Relaxed structures: Fm-3m CoSi2(110) on Ima2 Ca2Ga2O5(010)

4 cells of CoSi2(110) on 1 of Ca2Ga2O5(010), with [001] along [001]; the film is strained by +0.7% and −2.9% in the plane and +0.8% along its normal. The learned potential PET-MAD placed the film on the substrate, for up to three pairs of terminations. DFT then relaxed up to 6 Å on each side of the interface, with the rest of the substrate held and the rest of the film rigid, and the same atoms of each slab alone.

The strained slab of Fm-3m CoSi2(110) alone (28 Co and 56 Si atoms), relaxed in r2SCAN+rVV10:
84
Lattice="5.3456 0 0 0 14.5744 0 0 0 25.6" pbc="T T F"
Co 2.794 1.152 7.088
Si 1.381 2.974 7.147
Si 4.206 2.974 7.147
Co 2.794 4.796 7.088
Si 1.38 6.619 7.145
Si 4.207 6.619 7.145
Co 2.794 8.442 7.087
Si 1.376 10.262 7.143
Si 4.212 10.262 7.144
Co 2.794 12.082 7.086
Si 1.38 13.904 7.144
Si 4.208 13.904 7.145
Si 1.502 1.152 8.978
Si 4.086 1.152 8.977
Si 1.502 4.797 8.978
Si 4.086 4.797 8.977
Si 1.502 8.441 8.977
Si 4.086 8.441 8.977
Si 1.503 12.082 8.977
Si 4.086 12.082 8.977
Co 0.121 2.974 9.065
Co 0.121 6.619 9.064
Co 0.121 10.262 9.067
Co 0.121 13.904 9.064
Co 2.795 1.153 10.899
Si 1.432 2.975 10.911
Si 4.158 2.974 10.912
Co 2.795 4.797 10.899
Si 1.431 6.618 10.911
Si 4.158 6.618 10.912
Co 2.795 8.439 10.899
Si 1.433 10.262 10.912
Si 4.157 10.262 10.913
Co 2.795 12.084 10.899
Si 1.431 13.905 10.912
Si 4.158 13.905 10.912
Si 1.492 1.153 12.8
Si 4.098 1.152 12.799
Co 0.123 2.975 12.799
Si 1.492 4.796 12.8
Si 4.098 4.796 12.799
Co 0.123 6.618 12.799
Si 1.492 8.44 12.8
Si 4.098 8.439 12.799
Co 0.123 10.262 12.799
Si 1.492 12.084 12.8
Si 4.098 12.083 12.799
Co 0.123 13.906 12.799
Co 2.794 1.15 14.705
Si 1.429 2.973 14.665
Si 4.161 2.973 14.663
Co 2.794 4.794 14.705
Si 1.429 6.616 14.665
Si 4.161 6.617 14.663
Co 2.794 8.437 14.705
Si 1.429 10.26 14.665
Si 4.161 10.261 14.663
Co 2.794 12.081 14.705
Si 1.429 13.904 14.665
Si 4.161 13.904 14.663
Co 0.117 2.973 16.532
Co 0.117 6.617 16.532
Co 0.117 10.26 16.532
Co 0.117 13.904 16.532
Si 1.499 1.153 16.595
Si 4.085 1.153 16.598
Si 1.499 4.796 16.595
Si 4.085 4.796 16.598
Si 1.499 8.44 16.595
Si 4.085 8.44 16.598
Si 1.499 12.083 16.595
Si 4.085 12.083 16.598
Si 1.422 2.975 18.406
Si 4.157 2.976 18.403
Si 1.422 6.618 18.406
Si 4.157 6.62 18.403
Si 1.422 10.262 18.406
Si 4.157 10.264 18.403
Si 1.422 13.906 18.406
Si 4.157 13.907 18.403
Co 2.789 1.153 18.472
Co 2.789 4.796 18.472
Co 2.789 8.44 18.472
Co 2.789 12.084 18.472

The interface (28 Ca, 28 Co, 28 Ga, 70 O and 56 Si atoms), relaxed in r2SCAN+rVV10:
210
Lattice="5.3456 0 0 0 14.5744 0 0 0 44.8" pbc="T T F"
O 4.321 14.499 6.511
O 0.966 7.349 6.577
O 0.661 10.903 6.898
O 2.605 2.127 7.125
O 2.974 5.313 7.212
Ca 0.232 1.568 7.364
Ga 2.335 10.752 7.399
Ca 5.219 5.728 7.542
Ga 3.002 0.343 7.652
Ga 2.431 7.142 7.655
Ca 5.245 8.951 7.69
Ca 5.266 12.844 7.693
O 2.944 9.092 7.794
Ga 2.473 3.733 7.972
O 3.184 12.1 8.144
O 0.593 3.687 8.284
O 1.438 0.03 8.63
O 4.076 7.094 9.005
O 4.079 0.369 9.203
O 1.45 6.929 9.224
O 3.296 3.6 9.667
Ga 5.17 3.606 10.002
O 0.281 9.372 9.972
O 0.256 12.562 10.039
Ca 2.694 8.796 10.226
Ca 2.703 12.98 10.166
Ga 0.06 7.274 10.419
Ga 0.077 14.538 10.436
Ca 2.679 1.587 10.615
Ca 2.76 5.681 10.601
O 0.342 2.029 10.773
Ga 5.182 10.939 10.796
O 0.127 5.17 10.861
O 3.311 10.913 11.11
O 1.402 7.5 11.839
O 4.075 7.5 11.786
O 1.402 14.361 11.839
O 4.075 14.361 11.786
O 0.63 10.931 12.518
O 2.922 2.052 12.812
O 2.922 5.235 12.812
Ga 2.505 10.931 12.816
Ca 0.016 1.56 13.057
Ca 0.016 5.727 13.057
Ga 2.751 0 13.205
Ga 2.751 7.287 13.205
Ca 0.016 8.848 13.353
Ca 0.016 13.014 13.353
Ga 2.505 3.644 13.595
O 2.922 9.339 13.599
O 2.922 12.522 13.599
O 0.63 3.644 13.892
O 1.402 0.213 14.571
O 4.075 0.213 14.624
O 1.402 7.074 14.571
O 4.075 7.074 14.624
O 3.303 3.644 15.303
Ga 5.178 3.644 15.601
O 0.249 9.339 15.597
O 0.249 12.522 15.597
Ca 2.688 8.848 15.842
Ca 2.688 13.014 15.842
Ga 0.078 0 15.99
Ga 0.078 7.287 15.99
Ca 2.688 1.56 16.138
Ca 2.688 5.727 16.138
O 0.249 2.052 16.384
O 0.249 5.235 16.384
Ga 5.178 10.931 16.38
O 3.303 10.931 16.677
O 1.402 7.5 17.409
O 4.075 7.5 17.357
O 1.402 14.361 17.409
O 4.075 14.361 17.357
O 0.63 10.931 18.089
O 2.922 2.052 18.382
O 2.922 5.235 18.382
Ga 2.505 10.931 18.386
Ca 0.016 1.56 18.627
Ca 0.016 5.727 18.627
Ga 2.751 0 18.775
Ga 2.751 7.287 18.775
Ca 0.016 8.848 18.923
Ca 0.016 13.014 18.923
Ga 2.505 3.644 19.165
O 2.922 9.339 19.169
O 2.922 12.522 19.169
O 0.63 3.644 19.462
O 1.38 0.22 20.1
O 4.119 7.064 20.13
O 4.059 0.205 20.244
O 1.436 7.075 20.205
O 3.309 3.649 20.854
O 0.238 12.518 21.146
Ga 5.174 3.652 21.158
O 0.274 9.34 21.151
Ca 2.641 8.893 21.383
Ca 2.725 13.005 21.408
Ga 0.057 7.278 21.572
Ga 0.107 14.56 21.571
Ca 2.681 1.579 21.692
Ca 2.719 5.717 21.658
Ga 5.18 10.926 21.921
O 0.258 2.08 21.95
O 0.197 5.234 21.982
O 3.323 10.928 22.293
O 3.965 7.571 22.759
O 1.532 14.399 22.848
O 4.206 14.325 23.049
O 1.265 7.477 23.159
O 0.649 10.927 23.6
O 3 2.097 23.907
O 2.783 5.26 23.89
Ga 2.496 10.91 23.998
Ca 5.332 1.676 24.166
Ga 2.826 7.274 24.229
Ga 2.739 -0.001 24.321
Ca 0.236 5.537 24.264
Ca 0.016 8.948 24.543
Ca 5.308 12.895 24.569
O 2.857 9.251 24.72
O 2.797 12.563 24.732
Ga 2.831 3.675 24.884
O 0.898 3.508 25.324
O 1.09 0.156 25.44
O 4.337 7.103 25.444
Co 2.596 9.268 26.842
Co 2.635 12.488 26.854
Si 1.242 3.603 27.029
Si 1.083 10.901 27.037
Si 3.858 14.439 26.971
Co 2.683 1.749 27.132
Si 3.786 3.659 27.125
Co 2.531 5.486 27.076
Si 1.385 7.349 27.058
Si 3.888 7.301 27.067
Si 4.14 10.869 27.062
Si 1.381 14.465 27.083
Co 5.246 3.61 28.81
Co 5.285 7.306 28.805
Si 3.884 9.123 28.847
Si 1.331 12.657 28.842
Si 3.878 12.673 28.846
Co 5.268 14.494 28.774
Si 1.28 1.772 28.859
Si 3.927 1.753 28.931
Si 1.262 5.457 28.889
Si 3.904 5.47 28.876
Si 1.342 9.123 28.854
Co 5.285 10.891 28.988
Si 1.224 3.608 30.738
Si 1.219 7.265 30.746
Si 3.984 7.259 30.742
Co 2.598 12.732 30.747
Si 1.207 14.53 30.73
Si 3.981 14.527 30.741
Co 2.585 1.775 30.754
Si 3.956 3.611 30.751
Co 2.594 5.441 30.75
Co 2.607 9.063 30.752
Si 1.257 10.895 30.803
Si 3.951 10.901 30.795
Si 1.294 1.788 32.648
Si 3.901 1.787 32.647
Co 5.271 3.609 32.647
Si 1.294 5.431 32.648
Si 3.901 5.43 32.647
Co 5.271 7.253 32.647
Si 1.294 9.075 32.648
Si 3.901 9.074 32.647
Co 5.271 10.897 32.647
Si 1.294 12.718 32.648
Si 3.901 12.717 32.647
Co 5.271 14.54 32.647
Si 1.232 3.607 34.513
Si 3.964 3.608 34.511
Si 1.232 7.251 34.513
Si 3.964 7.252 34.511
Si 1.232 10.895 34.513
Si 3.964 10.895 34.511
Si 1.232 14.538 34.513
Si 3.964 14.539 34.511
Co 2.596 1.785 34.553
Co 2.596 5.428 34.553
Co 2.596 9.072 34.553
Co 2.596 12.716 34.553
Si 1.302 1.787 36.443
Si 3.887 1.787 36.446
Co 5.266 3.608 36.38
Si 1.302 5.431 36.443
Si 3.887 5.431 36.446
Co 5.266 7.251 36.38
Si 1.302 9.074 36.443
Si 3.887 9.074 36.446
Co 5.266 10.895 36.38
Si 1.302 12.718 36.443
Si 3.887 12.718 36.446
Co 5.266 14.539 36.38
Co 2.591 1.788 38.32
Si 1.224 3.61 38.254
Si 3.959 3.611 38.251
Co 2.591 5.431 38.32
Si 1.224 7.253 38.254
Si 3.959 7.255 38.251
Co 2.591 9.075 38.32
Si 1.224 10.897 38.254
Si 3.959 10.898 38.251
Co 2.591 12.718 38.32
Si 1.224 14.54 38.254
Si 3.959 14.542 38.251

The interface (28 Ca, 28 Co, 28 Ga, 70 O and 56 Si atoms), relaxed in r2SCAN+rVV10:
210
Lattice="5.3456 0 0 0 14.5744 0 0 0 44.8" pbc="T T F"
O 1.135 7.356 6.534
O 1.134 14.507 6.535
O 0.627 10.93 6.936
O 3.067 2.041 7.164
O 3.063 5.251 7.16
Ga 2.344 10.927 7.352
Ca 5.335 1.585 7.467
Ca 5.335 5.705 7.459
Ga 2.546 0.203 7.645
Ga 2.546 7.092 7.645
Ca 5.325 8.951 7.657
Ca 5.324 12.91 7.657
Ga 2.588 3.647 7.897
O 3.025 9.343 7.855
O 3.023 12.51 7.857
O 0.711 3.646 8.243
O 4.104 0.163 8.853
O 4.104 7.12 8.856
O 1.469 0.322 9.17
O 1.469 6.966 9.169
O 3.329 3.645 9.633
Ga 5.196 3.645 9.954
O 0.266 9.338 9.961
O 0.263 12.525 9.961
Ca 2.705 8.831 10.167
Ca 2.707 13.031 10.165
Ga 0.074 7.301 10.376
Ga 0.074 14.561 10.377
Ca 2.735 1.608 10.56
Ca 2.733 5.681 10.56
O 0.163 2.063 10.779
O 0.165 5.223 10.782
Ga 5.187 10.931 10.751
O 3.307 10.931 11.049
O 4.075 7.5 11.74
O 4.075 14.361 11.74
O 1.402 7.5 11.793
O 1.402 14.361 11.793
O 0.63 10.931 12.472
O 2.922 2.052 12.765
O 2.922 5.235 12.765
Ga 2.505 10.931 12.77
Ca 0.016 1.56 13.011
Ca 0.016 5.727 13.011
Ga 2.751 0 13.159
Ga 2.751 7.287 13.159
Ca 0.016 8.848 13.307
Ca 0.016 13.014 13.307
Ga 2.505 3.644 13.548
O 2.922 9.339 13.552
O 2.922 12.522 13.552
O 0.63 3.644 13.846
O 1.402 0.213 14.525
O 1.402 7.074 14.525
O 4.075 0.213 14.578
O 4.075 7.074 14.578
O 3.303 3.644 15.257
Ga 5.178 3.644 15.555
O 0.249 9.339 15.55
O 0.249 12.522 15.55
Ca 2.688 8.848 15.796
Ca 2.688 13.014 15.796
Ga 0.078 0 15.944
Ga 0.078 7.287 15.944
Ca 2.688 1.56 16.092
Ca 2.688 5.727 16.092
O 0.249 2.052 16.337
O 0.249 5.235 16.337
Ga 5.178 10.931 16.333
O 3.303 10.931 16.631
O 4.075 7.5 17.31
O 4.075 14.361 17.31
O 1.402 7.5 17.363
O 1.402 14.361 17.363
O 0.63 10.931 18.042
O 2.922 2.052 18.336
O 2.922 5.235 18.336
Ga 2.505 10.931 18.34
Ca 0.016 1.56 18.581
Ca 0.016 5.727 18.581
Ga 2.751 0 18.729
Ga 2.751 7.287 18.729
Ca 0.016 8.848 18.877
Ca 0.016 13.014 18.877
Ga 2.505 3.644 19.118
O 2.922 9.339 19.122
O 2.922 12.522 19.122
O 0.63 3.644 19.416
O 1.381 0.234 20.046
O 1.381 7.053 20.046
O 4.052 0.201 20.201
O 4.052 7.086 20.201
O 3.315 3.644 20.808
Ga 5.183 3.644 21.117
O 0.226 9.334 21.1
O 0.226 12.528 21.1
Ca 2.751 8.891 21.356
Ca 2.751 12.971 21.357
Ga 0.116 0.011 21.511
Ga 0.116 7.277 21.511
Ca 2.68 1.594 21.657
Ca 2.68 5.693 21.657
O 0.252 2.064 21.908
O 0.252 5.223 21.908
Ga 5.231 10.931 21.899
O 3.382 10.931 22.289
O 1.533 7.533 22.779
O 1.533 14.329 22.78
O 4.241 7.435 23.024
O 4.24 14.427 23.024
O 0.766 10.931 23.552
O 2.806 2.092 23.925
O 2.806 5.195 23.925
Ga 2.608 10.931 24.039
Ga 2.753 0.012 24.193
Ca 0.017 1.665 24.172
Ca 0.018 5.622 24.173
Ga 2.754 7.275 24.193
Ca 0.08 8.95 24.491
Ca 0.079 12.912 24.491
O 3.045 9.24 24.667
O 3.045 12.623 24.668
Ga 2.491 3.644 24.959
O 0.384 3.644 25.182
O 1.308 0.103 25.441
O 1.309 7.185 25.441
Si 4.881 3.644 26.759
Co 3.277 9.237 26.836
Co 3.277 12.626 26.836
Co 3.402 1.839 26.933
Co 3.402 5.45 26.933
Si 1.938 0.007 27.02
Si 1.938 7.281 27.02
Si 1.755 10.931 27.013
Si 4.762 10.931 26.993
Si 4.457 7.349 27.051
Si 4.457 14.514 27.051
Si 2.231 3.644 27.343
Si 1.972 1.763 28.83
Si 4.602 1.838 28.838
Co 0.637 3.644 28.806
Si 1.972 5.525 28.83
Si 4.602 5.45 28.838
Co 0.564 7.318 28.769
Si 1.963 9.146 28.791
Si 4.522 9.154 28.823
Si 1.963 12.717 28.791
Si 4.521 12.709 28.823
Co 0.564 14.544 28.769
Co 0.57 10.932 28.935
Co 3.254 1.809 30.71
Si 1.901 3.644 30.738
Si 4.63 3.644 30.695
Co 3.254 5.479 30.71
Si 1.865 7.3 30.711
Si 4.63 7.295 30.704
Co 3.24 9.099 30.713
Co 3.24 12.764 30.713
Si 1.865 14.563 30.711
Si 4.63 14.568 30.704
Si 1.892 10.931 30.75
Si 4.595 10.931 30.755
Co 0.575 0.001 32.61
Si 1.944 1.823 32.61
Si 4.551 1.822 32.61
Co 0.575 3.644 32.61
Si 1.944 5.466 32.61
Si 4.551 5.465 32.61
Co 0.575 7.288 32.61
Si 1.944 9.11 32.61
Si 4.551 9.109 32.61
Co 0.575 10.932 32.61
Si 1.944 12.753 32.61
Si 4.551 12.752 32.61
Si 1.882 -0.001 34.476
Si 4.614 -0.001 34.474
Co 3.246 1.82 34.516
Si 1.882 3.642 34.476
Si 4.614 3.643 34.474
Co 3.246 5.463 34.516
Si 1.882 7.286 34.476
Si 4.614 7.287 34.474
Co 3.246 9.107 34.516
Si 1.882 10.93 34.476
Si 4.614 10.93 34.474
Co 3.246 12.751 34.516
Co 0.57 -0.001 36.342
Co 0.57 3.643 36.342
Co 0.57 7.286 36.342
Co 0.57 10.93 36.342
Si 1.951 1.822 36.406
Si 4.537 1.822 36.408
Si 1.951 5.466 36.406
Si 4.537 5.466 36.408
Si 1.951 9.109 36.406
Si 4.537 9.109 36.408
Si 1.951 12.753 36.406
Si 4.537 12.753 36.408
Si 1.874 0.001 38.217
Si 4.609 0.002 38.214
Si 1.874 3.645 38.217
Si 4.609 3.646 38.214
Si 1.874 7.288 38.217
Si 4.609 7.29 38.214
Si 1.874 10.932 38.217
Si 4.609 10.933 38.214
Co 3.241 1.823 38.283
Co 3.241 5.466 38.283
Co 3.241 9.11 38.283
Co 3.241 12.753 38.283
